Relaxed point defects in Pb3TiO5 (P21)

Each is one defect in a periodic cell, named by the atoms that it adds and removes. Nearby atoms may have rearranged, and its site needn't be the most stable one. Unless it was free, the lattice is the bulk crystal's, which may come from another functional.

One O vacancy (O39Pb24Ti8, charge +2), loosely relaxed in r2SCAN:
71
Lattice="-0.6707 0 11.2791 10.5827 0 5.5965 -0.3353 10.5599 5.6396" pbc="T T T"
Pb -0.038 2.813 2.918
O 1.608 3.85 4.304
O 0.786 8.404 5.234
O 2.774 6.11 5.721
Ti 7.691 2.819 5.849
Ti 2.46 4.246 5.819
Pb -0.244 10.426 5.762
O 7.325 1.051 5.884
O 4.106 3.504 6.031
O 3.237 8.869 6.882
O 6.714 3.667 7.16
O 1.428 3.846 7.242
O 0.29 9.972 7.929
Pb 7.844 0.137 8.195
Pb 2.392 10.547 8.193
Pb -0.289 2.735 8.269
Pb 4.866 2.874 8.307
Pb 4.91 7.992 8.531
Pb 7.436 5.32 8.688
O 9.537 4.745 8.981
Pb 2.022 5.441 8.968
O 4.128 4.821 9.069
O 3.057 8.7 9.665
O 8.533 8.766 9.651
O 1.266 3.558 10.001
O 6.617 3.568 9.968
O 5.837 8.536 10.809
O 0.415 8.368 10.875
Pb 9.952 5.267 11.148
O 7.844 6.303 11.13
Ti 7.598 8.107 11.083
Ti 2.205 8.074 11.153
Pb 4.764 5.097 11.265
Ti 7.366 2.736 11.432
O 2.575 6.299 11.431
Pb 4.85 10.504 11.396
O 7.125 0.934 11.457
O 1.571 0.967 11.537
Ti 1.93 2.749 11.498
O 9.116 3.222 11.696
O 3.7 3.123 11.789
O 8.334 8.945 12.542
O 2.886 9.101 12.518
O 6.452 3.441 12.86
O 1.013 3.593 12.854
O 5.407 10.074 13.575
O -0.033 9.881 13.668
Pb 7.51 0.04 13.911
Pb 1.87 5.44 13.908
Pb 4.612 2.75 14.067
Pb 7.279 5.261 14.12
Pb 4.647 8.05 14.053
Pb 10.008 8.021 14.069
Pb 2.011 10.464 14.152
O 3.929 4.821 14.468
O 9.302 4.572 14.585
O 2.725 8.603 15.292
O 8.349 8.928 15.341
O 6.341 3.697 15.634
O 5.608 8.448 16.326
Pb 4.816 5.249 16.642
O 7.66 6.312 16.603
Ti 7.373 8.089 16.648
Pb 9.755 5.086 16.771
Ti 1.846 7.964 16.772
Pb 4.647 10.432 16.988
Pb 9.825 10.211 17.062
O 8.781 3.151 17.461
O 8.127 8.941 18.132
O 5.117 9.955 19.154
Pb 9.663 7.931 19.813

One O vacancy (O39Pb24Ti8, charge -2), loosely relaxed in r2SCAN:
71
Lattice="-0.6707 0 11.2791 10.5827 0 5.5965 -0.3353 10.5599 5.6396" pbc="T T T"
Pb 2.728 0.123 2.621
Pb -0.048 2.795 2.827
O 1.552 3.858 4.394
O 1.977 1.17 5.503
O 2.953 6.4 5.455
Pb 5.054 5.254 5.571
O 0.773 8.444 5.603
Ti 2.265 2.918 5.8
O 7.37 1.096 5.858
Ti 7.704 2.869 5.872
O 4.04 3.282 6.123
O 3.388 9.056 6.856
O 1.328 3.519 7.263
O 6.762 3.595 7.261
Pb 2.047 0.066 7.978
O 0.299 10.068 8.003
Pb 7.919 0.045 8.133
Pb 4.978 2.722 8.393
Pb -0.475 2.806 8.449
Pb 4.999 8.095 8.417
Pb 2.066 5.343 8.687
Pb 7.523 5.391 8.678
O 4.14 4.693 8.988
O 9.56 4.695 9.024
O 8.167 8.591 9.413
O 3.177 8.806 9.574
O 1.183 3.702 10.033
O 6.621 3.684 10.033
O 0.506 8.364 10.538
O 5.747 8.388 10.865
O 2.577 6.285 11.017
Ti 7.543 8.035 11.005
Ti 2.259 8.058 10.965
Pb 10.106 5.255 11.145
O 7.909 6.25 11.104
Pb 4.741 5.164 11.166
Pb -0.421 10.37 11.212
Pb 4.827 10.419 11.389
Ti 1.894 2.915 11.537
Ti 7.354 2.902 11.524
O 7.027 1.134 11.564
O 1.512 1.158 11.625
O 3.68 3.232 11.805
O 9.128 3.29 11.816
O 2.994 8.955 12.416
O 8.372 8.973 12.363
O 0.988 3.731 12.911
O 6.413 3.661 12.908
O 5.457 10.012 13.539
Pb 7.587 0.059 13.895
Pb 10.089 8.033 13.867
Pb 4.687 2.819 14.119
Pb 4.467 8.118 14.131
Pb -0.702 8.569 14.227
Pb 1.753 5.516 14.338
Pb 7.186 5.439 14.356
O 3.858 4.802 14.673
O 9.266 4.787 14.653
O 8.243 8.718 15.136
O 2.59 8.922 15.212
O 6.351 3.714 15.663
O 5.594 8.572 16.432
Ti 7.381 8.166 16.646
O 7.635 6.369 16.743
Ti 1.89 8.174 16.75
Pb 9.807 5.27 16.857
Pb -0.895 10.548 16.936
Pb 4.59 10.542 17.015
O 8.799 3.272 17.445
O 8.153 9.101 18.029
O 5.115 10.094 19.195

One O vacancy (O39Pb24Ti8, charge -4), loosely relaxed in r2SCAN:
71
Lattice="-0.6707 0 11.2791 10.5827 0 5.5965 -0.3353 10.5599 5.6396" pbc="T T T"
Pb 2.727 0.205 2.765
Pb -0.007 2.773 2.783
O 1.491 4.015 4.394
O 1.878 1.295 5.01
O 0.832 8.418 5.375
Pb -0.111 0.095 5.612
Pb 5.026 5.184 5.581
O 2.947 6.288 5.575
Ti 2.188 2.924 5.713
Ti 7.73 2.817 5.849
O 7.416 1.052 5.86
O 3.971 3.219 6.078
O 3.389 9.007 6.905
O 1.232 3.516 7.169
O 6.73 3.529 7.217
O 0.376 10.102 8
Pb 1.288 0.21 8.326
Pb 4.916 2.699 8.353
Pb -0.417 8.087 8.465
Pb 4.953 8.102 8.453
Pb 1.939 5.288 8.622
Pb 7.518 5.374 8.582
O 4.067 4.677 8.886
O 9.52 4.636 8.969
O 3.126 8.794 9.606
O 8.603 8.908 9.611
O 1.161 3.652 10.025
O 6.537 3.702 9.953
O 5.916 8.558 10.738
O 0.488 8.481 10.821
O 2.478 6.217 10.937
O 7.919 6.34 10.896
Pb 4.707 5.221 11.028
Ti 2.257 8.02 11.025
Ti 7.685 8.14 10.978
Pb 10.092 5.22 11.098
Ti 7.305 2.912 11.436
O 6.956 1.154 11.531
Ti 1.929 2.968 11.536
Pb 4.757 10.376 11.494
O 9.098 3.211 11.571
O 3.727 3.302 11.736
O 1.596 1.225 11.753
O 3.218 8.697 12.398
O 8.375 8.837 12.516
O 6.461 3.763 12.833
O 1.067 3.786 12.945
O 5.51 9.991 13.602
Pb 7.598 0.145 13.819
Pb 7.64 10.556 13.798
Pb 10.02 2.716 14.014
Pb 4.781 2.83 14.025
Pb 4.581 8.038 14.139
Pb -0.705 8.228 14.127
Pb 1.792 5.547 14.32
Pb 7.241 5.499 14.444
O 3.829 4.738 14.676
O 9.36 5.172 14.752
O 8.208 8.644 15.202
O 2.884 8.726 15.387
O 6.39 3.666 15.635
O 5.589 8.52 16.543
Ti 7.358 8.122 16.729
Ti 1.963 8.082 16.788
Pb 9.792 5.337 16.919
O 7.573 6.314 16.885
Pb -0.734 10.55 16.858
Pb 4.471 10.432 17.011
O 8.816 3.262 17.45
O 8.089 9.035 18.124
O 5.147 10.051 19.199

One O vacancy (O39Pb24Ti8, charge -3, atomic moments summing to 0.5 μB), loosely relaxed in r2SCAN:
71
Lattice="-0.6707 0 11.2791 10.5827 0 5.5965 -0.3353 10.5599 5.6396" pbc="T T T"
Pb 2.727 0.194 2.751
Pb 0.016 2.778 2.785
O 1.516 4.003 4.386
O 1.901 1.283 5.02
O 0.814 8.373 5.42
Pb -0.073 0.073 5.611
Pb 5.045 5.185 5.584
O 2.984 6.306 5.552
Ti 2.211 2.919 5.707
Ti 7.727 2.811 5.848
O 7.413 1.047 5.857
O 3.987 3.218 6.081
O 3.397 9.017 6.888
O 1.26 3.502 7.173
O 6.748 3.527 7.227
O 0.363 10.063 7.982
Pb 7.945 0.008 8.172
Pb 1.342 0.158 8.383
Pb 4.938 2.704 8.361
Pb 4.966 8.097 8.438
Pb -0.446 8.069 8.464
Pb 2.009 5.32 8.607
Pb 7.512 5.371 8.604
O 4.104 4.687 8.901
O 9.516 4.616 9.005
O 3.157 8.82 9.601
O 8.602 8.893 9.612
O 1.166 3.688 10.005
O 6.562 3.7 9.977
O 5.914 8.545 10.745
O 0.498 8.516 10.78
O 2.5 6.251 10.915
O 7.935 6.343 10.929
Ti 2.264 8.053 11.007
Ti 7.683 8.14 10.994
Pb 4.717 5.227 11.058
Pb 10.105 5.254 11.113
O 6.969 1.157 11.547
Ti 7.31 2.918 11.47
Ti 1.912 2.992 11.533
Pb 4.784 10.389 11.476
O 9.089 3.272 11.71
O 1.551 1.259 11.767
O 3.71 3.309 11.752
O 3.159 8.763 12.407
O 8.389 8.864 12.516
O 6.42 3.742 12.852
O 1.031 3.846 12.909
O 5.488 9.998 13.6
Pb 7.578 0.13 13.81
Pb 4.732 2.814 14.038
Pb 10.061 2.778 14.017
Pb 4.535 8.058 14.13
Pb -0.743 8.242 14.142
Pb 1.81 5.559 14.336
Pb 7.193 5.451 14.402
O 9.291 4.9 14.644
O 3.845 4.747 14.671
O 8.209 8.686 15.208
O 2.807 8.776 15.344
O 6.384 3.644 15.627
O 5.58 8.515 16.535
Ti 7.353 8.118 16.714
Pb 9.784 5.271 16.834
O 7.599 6.312 16.814
Ti 1.954 8.09 16.783
Pb -0.746 10.509 16.908
Pb 4.484 10.438 17.007
O 8.822 3.25 17.435
O 8.082 9.019 18.127
O 5.135 10.067 19.202

One O vacancy (O39Pb24Ti8, charge -1, atomic moments summing to 0.5 μB), loosely relaxed in r2SCAN:
71
Lattice="-0.6707 0 11.2791 10.5827 0 5.5965 -0.3353 10.5599 5.6396" pbc="T T T"
Pb 2.733 0.12 2.607
Pb -0.057 2.783 2.838
O 1.554 3.822 4.398
O 0.77 8.43 5.393
O 2.95 6.379 5.451
O 1.956 1.147 5.567
Pb 5.063 5.231 5.564
Pb -0.196 10.488 5.706
Ti 2.274 2.901 5.815
O 7.346 1.092 5.86
Ti 7.698 2.863 5.873
O 4.053 3.255 6.131
O 3.342 9.042 6.867
O 1.345 3.535 7.266
O 6.776 3.597 7.273
O 0.313 10.044 7.935
Pb 2.028 0.032 8.099
Pb 7.874 0.082 8.177
Pb 4.979 2.747 8.403
Pb -0.44 2.775 8.439
Pb 4.963 8.091 8.428
Pb 2.066 5.355 8.691
Pb 7.537 5.393 8.682
O 4.142 4.715 9
O 9.574 4.688 9.033
O 8.535 8.833 9.549
O 3.185 8.845 9.607
O 1.194 3.699 10.039
O 6.633 3.725 10.041
O 0.478 8.483 10.628
O 5.885 8.514 10.732
O 2.557 6.326 11.016
O 7.985 6.357 11.039
Ti 2.237 8.102 10.982
Ti 7.665 8.142 10.99
Pb 4.723 5.179 11.174
Pb 10.128 5.24 11.16
Pb -0.463 10.512 11.208
Pb 4.856 10.469 11.371
O 7.026 1.108 11.486
Ti 1.904 2.9 11.535
Ti 7.355 2.883 11.505
O 1.542 1.135 11.602
O 3.688 3.238 11.806
O 9.126 3.267 11.809
O 2.897 8.97 12.47
O 8.388 8.995 12.451
O 6.426 3.609 12.911
O 0.995 3.694 12.918
O 5.443 9.999 13.522
Pb 7.557 0.113 13.804
Pb 10.05 8.052 13.977
Pb 4.678 2.801 14.106
Pb 4.483 8.097 14.109
Pb -0.733 8.312 14.123
Pb 7.196 5.395 14.341
Pb 1.758 5.471 14.346
O 9.27 4.721 14.64
O 3.843 4.775 14.664
O 8.264 8.812 15.197
O 2.667 8.895 15.237
O 6.334 3.713 15.671
O 5.581 8.543 16.393
Ti 7.366 8.156 16.647
O 7.658 6.368 16.679
Ti 1.897 8.149 16.735
Pb 9.807 5.211 16.838
Pb 4.558 10.512 16.965
O 8.803 3.232 17.437
O 8.098 9.035 18.088
O 5.128 10.068 19.151

One O vacancy (O39Pb24Ti8), loosely relaxed in r2SCAN:
71
Lattice="-0.6707 0 11.2791 10.5827 0 5.5965 -0.3353 10.5599 5.6396" pbc="T T T"
Pb 2.493 0.033 2.521
Pb -0.12 2.815 2.863
O 1.508 3.743 4.461
O 0.765 8.515 5.11
O 2.882 6.373 5.467
Pb 5.033 5.207 5.593
Pb -0.251 10.465 5.735
O 7.385 1.106 5.874
Ti 2.223 2.909 5.938
Ti 7.691 2.889 5.904
O 1.883 1.136 5.953
O 4.003 3.264 6.219
O 3.248 9.026 6.855
O 6.76 3.601 7.313
O 1.307 3.659 7.338
Pb 7.829 0.148 8.205
Pb 2.399 0.127 8.25
Pb -0.437 2.797 8.51
Pb 4.992 2.815 8.5
Pb 4.889 8.094 8.454
Pb -0.447 8.241 8.464
Pb 7.519 5.406 8.721
Pb 2.057 5.433 8.764
O 9.597 4.749 9.041
O 4.14 4.781 9.073
O 3.127 8.894 9.62
O 8.642 8.956 9.655
O 1.194 3.752 10.103
O 6.638 3.758 10.074
O 5.903 8.561 10.721
O 0.469 8.589 10.793
O 8.009 6.414 11.016
Ti 7.676 8.187 11.021
O 2.556 6.414 11.109
Ti 2.242 8.194 11.061
Pb 10.138 5.226 11.229
Pb 4.672 5.224 11.252
Pb 4.883 10.53 11.326
Pb -0.574 10.524 11.431
O 1.499 1.103 11.507
O 7.007 1.116 11.497
Ti 7.341 2.892 11.538
Ti 1.88 2.881 11.563
O 3.659 3.243 11.841
O 9.117 3.26 11.83
O 8.351 9.016 12.513
O 2.968 9.066 12.509
O 0.981 3.615 12.978
O 6.42 3.599 12.954
O 5.423 10.068 13.518
O -0.015 10.021 13.583
Pb 7.507 0.146 13.824
Pb 4.629 2.773 14.11
Pb 4.591 8.092 14.093
Pb 1.72 5.41 14.398
Pb 7.187 5.395 14.368
O 3.792 4.744 14.699
O 9.249 4.725 14.698
O 2.796 8.845 15.261
O 8.335 8.938 15.269
O 6.302 3.742 15.725
O 5.607 8.578 16.33
Ti 7.376 8.198 16.648
O 7.683 6.418 16.683
Ti 1.877 8.141 16.677
Pb 9.794 5.244 16.845
Pb 4.542 10.505 16.995
O 8.791 3.277 17.492
O 8.052 9.031 18.144
O 5.11 10.032 19.151
Pb 9.687 8.064 19.734

One O vacancy (O39Pb24Ti8, charge +1, atomic moments summing to 0.5 μB), loosely relaxed in r2SCAN:
71
Lattice="-0.6707 0 11.2791 10.5827 0 5.5965 -0.3353 10.5599 5.6396" pbc="T T T"
Pb -0.113 2.809 2.866
O 1.512 3.73 4.463
O 0.757 8.516 5.115
O 2.875 6.373 5.457
Pb 5.015 5.214 5.61
O 7.413 1.103 5.922
Ti 2.214 2.906 5.949
Ti 7.697 2.891 5.924
O 1.868 1.127 5.963
O 3.99 3.263 6.241
O 3.234 9.006 6.881
O 6.78 3.61 7.342
O 1.288 3.659 7.341
Pb 2.407 0.139 8.249
Pb 7.832 0.15 8.232
Pb 2.141 10.502 8.158
Pb 4.99 2.815 8.503
Pb -0.476 2.863 8.506
Pb 4.932 8.099 8.476
Pb 7.516 5.407 8.731
Pb 2.056 5.421 8.786
O 9.601 4.747 9.034
O 4.129 4.773 9.088
O 8.698 8.983 9.63
O 3.199 8.937 9.661
O 1.178 3.734 10.114
O 6.625 3.786 10.104
O 0.477 8.627 10.728
O 5.991 8.605 10.726
Ti 7.758 8.24 11.036
O 2.549 6.438 11.101
O 8.07 6.479 11.068
Ti 2.251 8.214 11.058
Pb 10.163 5.231 11.216
Pb 4.66 5.205 11.274
Pb 4.922 10.534 11.348
Pb -0.562 10.558 11.438
O 7.014 1.107 11.467
Ti 7.335 2.893 11.541
O 1.467 1.077 11.578
Ti 1.859 2.857 11.579
O 9.107 3.276 11.832
O 3.638 3.224 11.852
O 2.935 9.058 12.532
O 8.566 9.15 12.459
O 0.973 3.618 12.986
O 6.418 3.559 12.979
O 5.46 10.017 13.514
O -0.042 10.054 13.623
Pb 7.488 0.17 13.735
Pb 4.613 2.774 14.129
Pb 4.567 8.071 14.101
Pb 10.071 8.126 14.104
Pb 1.727 5.406 14.399
Pb 7.135 5.383 14.385
O 3.801 4.749 14.708
O 9.267 4.84 14.677
O 8.27 8.809 15.202
O 2.792 8.866 15.281
O 6.296 3.709 15.733
O 5.574 8.547 16.355
Ti 7.338 8.151 16.649
O 7.642 6.376 16.734
Ti 1.868 8.139 16.681
Pb 9.796 5.241 16.877
Pb 4.524 10.502 16.958
O 8.804 3.274 17.463
O 8.055 9.017 18.112
O 5.093 10.051 19.123
Pb 9.685 8.045 19.654
Pb 9.567 10.463 22.282

Tl in place of one Pb atom (O40Pb23Ti8Tl, charge -1), loosely relaxed in r2SCAN:
72
Lattice="-0.6707 0 11.2791 10.5827 0 5.5965 -0.3353 10.5599 5.6396" pbc="T T T"
Pb 2.71 0.162 2.535
Pb -0.085 2.776 2.861
O 1.434 3.66 4.454
O 0.771 8.505 5.109
Pb 4.973 5.257 5.56
O 2.906 6.415 5.649
Pb -0.232 10.485 5.682
O 7.377 1.051 5.835
O 1.909 1.058 5.885
Ti 2.215 2.848 5.876
Ti 7.714 2.835 5.858
O 4.003 3.245 6.121
O 3.269 9.081 6.844
O 1.321 3.579 7.305
O 6.803 3.558 7.281
O 0.305 10.031 7.867
Pb 2.394 0.077 8.208
Pb 7.846 0.107 8.164
Pb 4.993 2.795 8.397
Pb 4.873 8.085 8.422
Pb -0.46 2.8 8.468
Pb 2.063 5.402 8.667
Pb 7.5 5.382 8.681
O 4.14 4.744 9
O 9.568 4.724 8.974
O 3.127 8.936 9.601
O 8.582 8.904 9.589
O 1.185 3.742 10.045
O 6.626 3.724 10.036
O 0.445 8.523 10.729
O 5.889 8.52 10.708
O 2.578 6.404 10.972
O 8.019 6.389 10.989
Ti 2.227 8.17 11.005
Ti 7.671 8.154 10.99
Pb 10.211 5.166 11.121
Pb 4.678 5.198 11.189
Pb 4.894 10.49 11.321
O 1.578 1.066 11.433
Pb -0.564 10.475 11.36
O 7.035 1.095 11.463
Ti 1.884 2.855 11.501
Ti 7.348 2.877 11.501
O 9.126 3.247 11.783
O 3.657 3.255 11.804
O 2.94 8.993 12.487
O 8.386 8.993 12.469
O 0.939 3.522 12.891
O 6.43 3.587 12.913
O -0.016 9.988 13.531
O 5.428 10.03 13.502
Pb 7.507 0.127 13.799
Pb 10.025 8.06 14.034
Pb 4.621 2.886 14.13
Pb 4.573 8.034 14.064
Tl 1.72 5.58 14.185
Pb 7.178 5.373 14.353
O 9.283 4.757 14.642
O 3.964 4.898 14.648
O 8.269 8.867 15.222
O 2.821 8.83 15.265
O 6.385 3.671 15.659
O 5.574 8.512 16.359
Ti 7.353 8.149 16.64
O 7.686 6.377 16.684
Ti 1.885 8.153 16.695
Pb 9.832 5.169 16.841
Pb 4.561 10.488 16.942
O 8.816 3.2 17.387
O 8.052 9.017 18.101
O 5.101 10.029 19.123
Pb 9.68 8.039 19.714

Tl in place of one Pb atom (O40Pb23Ti8Tl, charge +1), loosely relaxed in r2SCAN:
72
Lattice="-0.6707 0 11.2791 10.5827 0 5.5965 -0.3353 10.5599 5.6396" pbc="T T T"
Pb 2.717 0.069 2.559
O 1.416 3.593 4.481
O 2.794 6.347 5.026
Pb -0.284 10.54 5.733
O 1.96 1.018 5.846
O 7.365 1.153 5.848
Ti 2.249 2.795 5.923
Ti 7.688 2.922 5.854
O 4.019 3.255 6.061
O 3.213 8.926 6.804
O 6.732 3.697 7.224
O 1.386 3.498 7.372
O 0.289 10.024 7.888
Pb 2.374 0.145 8.139
Pb 7.85 0.107 8.172
Pb 10.396 2.838 8.394
Pb 4.928 8.047 8.43
Pb -0.458 2.773 8.512
Pb 5.045 2.791 8.458
Pb 2.077 5.372 8.728
Pb 7.499 5.416 8.772
O 4.153 4.724 9.062
O 9.573 4.759 9.06
O 8.626 8.774 9.545
O 3.154 8.83 9.6
O 6.684 3.655 10.014
O 1.159 3.786 10.102
O 0.451 8.495 10.708
O 5.937 8.507 10.693
Ti 2.227 8.136 11.017
Ti 7.707 8.125 10.991
O 8.005 6.339 11.111
O 2.563 6.357 11.069
Pb 4.669 5.242 11.237
Pb 10.117 5.169 11.24
Pb -0.564 10.459 11.303
Pb 4.917 10.479 11.301
O 7.057 1.029 11.453
Ti 7.386 2.804 11.487
Ti 1.837 3.045 11.624
O 1.429 1.306 11.703
O 9.156 3.178 11.797
O 3.615 3.312 11.892
O 8.413 9.038 12.421
O 2.922 9.002 12.483
O 6.471 3.523 12.905
O 0.897 3.968 13.007
O -0.045 10.049 13.486
O 5.441 10.026 13.476
Pb 7.545 0.034 13.782
Pb 10.035 8.047 14.03
Pb 4.734 2.757 14.086
Pb -0.819 8.062 14.064
Pb 4.551 8.078 14.053
Pb 7.197 5.405 14.225
O 3.994 4.841 14.58
O 9.269 4.763 14.583
Tl 1.887 5.063 14.57
O 8.239 8.838 15.18
O 2.827 8.97 15.24
O 6.287 3.767 15.663
O 0.133 8.639 16.299
O 5.546 8.545 16.355
O 7.557 6.352 16.602
Ti 7.318 8.144 16.605
Ti 1.869 8.179 16.557
Pb 4.501 5.166 16.84
Pb 9.739 5.321 16.764
Pb 4.561 10.49 16.969
O 8.792 3.319 17.406
O 8.093 8.944 18.074
O 5.093 10.019 19.142

Tl in place of one Pb atom (O40Pb23Ti8Tl, atomic moments summing to 0.8 μB), loosely relaxed in r2SCAN:
72
Lattice="-0.6707 0 11.2791 10.5827 0 5.5965 -0.3353 10.5599 5.6396" pbc="T T T"
Pb 2.723 0.127 2.543
Pb -0.126 2.786 2.826
O 1.437 3.65 4.447
O 2.881 6.36 5.42
Pb 5 5.239 5.594
Pb -0.24 10.501 5.697
O 7.369 1.095 5.835
Ti 7.693 2.876 5.848
O 1.917 1.058 5.879
Ti 2.215 2.843 5.892
O 3.994 3.256 6.127
O 3.259 9.024 6.823
O 1.319 3.567 7.317
O 6.765 3.613 7.251
O 0.311 10.026 7.871
Pb 2.401 0.108 8.178
Pb 7.856 0.106 8.161
Pb 5.01 2.791 8.423
Pb 4.909 8.083 8.436
Pb -0.463 2.786 8.491
Pb 2.067 5.392 8.693
Pb 7.509 5.389 8.695
O 4.146 4.742 9.009
O 9.576 4.727 9.002
O 3.141 8.894 9.594
O 8.628 8.851 9.573
O 6.641 3.706 10.022
O 1.178 3.754 10.061
O 0.451 8.521 10.727
O 5.922 8.531 10.687
O 2.562 6.385 11.007
O 8.003 6.365 11.024
Ti 7.695 8.142 10.985
Ti 2.231 8.159 11.005
Pb 4.68 5.212 11.192
Pb 10.15 5.171 11.172
Pb -0.567 10.478 11.334
Pb 4.906 10.492 11.308
O 1.537 1.141 11.518
O 7.028 1.081 11.473
Ti 1.87 2.915 11.54
Ti 7.345 2.861 11.497
O 9.118 3.229 11.797
O 3.643 3.278 11.827
O 2.943 8.998 12.479
O 8.396 9 12.453
O 6.418 3.588 12.898
O 0.925 3.667 12.932
O -0.018 10.017 13.516
O 5.438 10.027 13.488
Pb 7.533 0.094 13.796
Pb 4.575 8.05 14.049
Pb 10.033 8.063 14.038
Pb 4.66 2.822 14.101
Pb 7.189 5.393 14.321
Tl 1.768 5.342 14.406
O 9.279 4.762 14.626
O 3.926 4.864 14.658
O 2.812 8.854 15.234
O 8.262 8.859 15.213
O 6.333 3.707 15.645
O 0.124 8.542 16.358
O 5.57 8.521 16.36
Ti 7.347 8.145 16.632
Ti 1.891 8.158 16.646
O 7.651 6.366 16.657
Pb 9.803 5.218 16.818
Pb 4.566 10.488 16.949
O 8.796 3.247 17.397
O 8.081 8.986 18.098
O 5.105 10.035 19.13
Pb 9.735 8.058 19.7

Li in place of one Pb atom (LiO40Pb23Ti8, charge -1), loosely relaxed in r2SCAN:
72
Lattice="-0.6707 0 11.2791 10.5827 0 5.5965 -0.3353 10.5599 5.6396" pbc="T T T"
Pb 2.702 0.184 2.553
Pb -0.067 2.817 2.802
O 1.461 3.629 4.47
Pb 4.847 5.265 5.471
O 2.818 6.418 5.606
Pb -0.252 10.536 5.712
O 7.386 1.092 5.843
Ti 7.729 2.875 5.845
O 1.936 1.011 5.866
Ti 2.211 2.807 5.9
O 3.986 3.232 6.161
O 3.24 9.092 6.846
O 1.313 3.516 7.334
O 6.821 3.598 7.263
O 0.295 10.051 7.884
Pb 2.408 0.089 8.181
Pb 7.828 0.09 8.168
Pb 5.02 2.796 8.383
Pb 4.861 8.091 8.407
Pb -0.493 2.822 8.505
Pb 2.069 5.392 8.649
Pb 7.522 5.409 8.663
O 4.141 4.728 8.993
O 9.586 4.735 8.974
O 8.623 8.895 9.558
O 3.151 8.965 9.615
O 6.644 3.757 10.021
O 1.151 3.789 10.077
O 0.438 8.534 10.71
O 5.924 8.522 10.672
O 2.563 6.418 10.914
O 8.056 6.399 10.982
Ti 2.22 8.178 10.987
Ti 7.704 8.159 10.967
Pb 10.239 5.163 11.113
Pb 4.673 5.207 11.18
Pb -0.565 10.486 11.339
Pb 4.913 10.471 11.313
O 7.007 1.137 11.484
O 1.506 1.179 11.549
Ti 7.348 2.918 11.498
Ti 1.869 2.957 11.555
O 3.664 3.259 11.773
O 9.126 3.261 11.801
O 8.396 9.013 12.448
O 2.92 8.96 12.499
O 6.422 3.675 12.88
O 0.993 3.73 12.96
O -0.019 10.032 13.52
O 5.43 9.967 13.482
Pb 7.512 0.125 13.787
Pb 10.029 8.071 14.019
Pb 4.668 2.866 14.11
Pb 4.529 7.998 14.074
Pb 7.198 5.42 14.366
Li 1.904 4.542 14.451
O 9.298 4.822 14.633
O 3.746 4.758 14.65
O 8.26 8.848 15.21
O 2.799 8.833 15.261
O 6.403 3.683 15.622
O 5.575 8.535 16.357
O 0.085 8.57 16.376
Ti 7.349 8.155 16.644
O 7.67 6.384 16.702
Ti 1.857 8.169 16.689
Pb 9.86 5.241 16.843
Pb 4.554 10.502 16.946
O 8.84 3.248 17.364
O 8.085 9.028 18.09
O 5.112 10.017 19.108
Pb 9.738 8.063 19.719

Li in place of one Pb atom (LiO40Pb23Ti8, charge +1), loosely relaxed in r2SCAN:
72
Lattice="-0.6707 0 11.2791 10.5827 0 5.5965 -0.3353 10.5599 5.6396" pbc="T T T"
Pb 0.058 0.002 0.092
Pb 2.68 0.116 2.545
Pb -0.085 2.852 2.817
O 1.413 3.648 4.522
O 2.759 6.324 5.141
O 1.941 1.022 5.8
O 7.339 1.158 5.755
Ti 7.624 2.923 5.827
Pb 5.191 5.148 5.81
Ti 2.241 2.817 5.902
O 4.03 3.23 6.159
O 3.296 9.041 6.757
O 6.754 3.605 7.293
O 1.391 3.483 7.382
O 0.285 10.007 7.881
Pb 2.35 0.134 8.07
Pb 7.865 0.1 8.201
Pb 5.026 8.292 8.391
Pb 5.026 2.749 8.494
Pb -0.42 2.766 8.537
Pb 2.101 5.378 8.732
Pb 7.523 5.416 8.841
O 9.585 4.758 9.049
O 4.187 4.723 9.067
O 3.199 8.868 9.549
O 8.658 8.852 9.532
O 6.66 3.692 10.126
O 1.178 3.826 10.137
O 0.498 8.466 10.631
O 5.945 8.571 10.671
Ti 2.274 8.129 10.948
O 2.641 6.358 10.956
O 8.029 6.398 11.034
Ti 7.721 8.176 10.96
O 7.187 0.941 11.222
Pb 10.247 5.11 11.193
Pb 4.698 5.201 11.218
Pb -0.51 10.442 11.205
Pb 4.908 10.509 11.348
Ti 7.462 2.713 11.462
O 1.442 1.298 11.699
Ti 1.852 3.052 11.676
O 9.216 3.129 11.756
O 3.675 3.289 12.006
O 2.935 8.975 12.446
O 8.428 9.051 12.408
O 6.608 3.145 13.037
O 0.926 3.892 13.006
O -0.058 10.007 13.406
O 5.435 10.035 13.521
Pb 7.697 0.055 13.673
Pb 4.791 2.395 14.013
Pb 4.536 8.022 14.015
Pb 10.011 8.016 13.976
Pb -0.812 8.025 14.065
Pb 7.176 5.287 14.253
O 9.251 4.73 14.601
Li 1.627 4.787 14.568
O 8.217 8.812 15.155
O 2.843 8.967 15.197
O 3.032 5.853 15.35
O 6.022 3.823 15.719
O 0.19 8.667 16.333
O 5.515 8.516 16.389
O 7.517 6.298 16.486
Ti 7.293 8.089 16.568
Ti 1.924 8.239 16.553
Pb 9.768 5.242 16.793
Pb 4.616 10.526 16.811
O 8.732 3.288 17.308
O 8.05 8.816 18.075
O 5.08 10.43 19.149
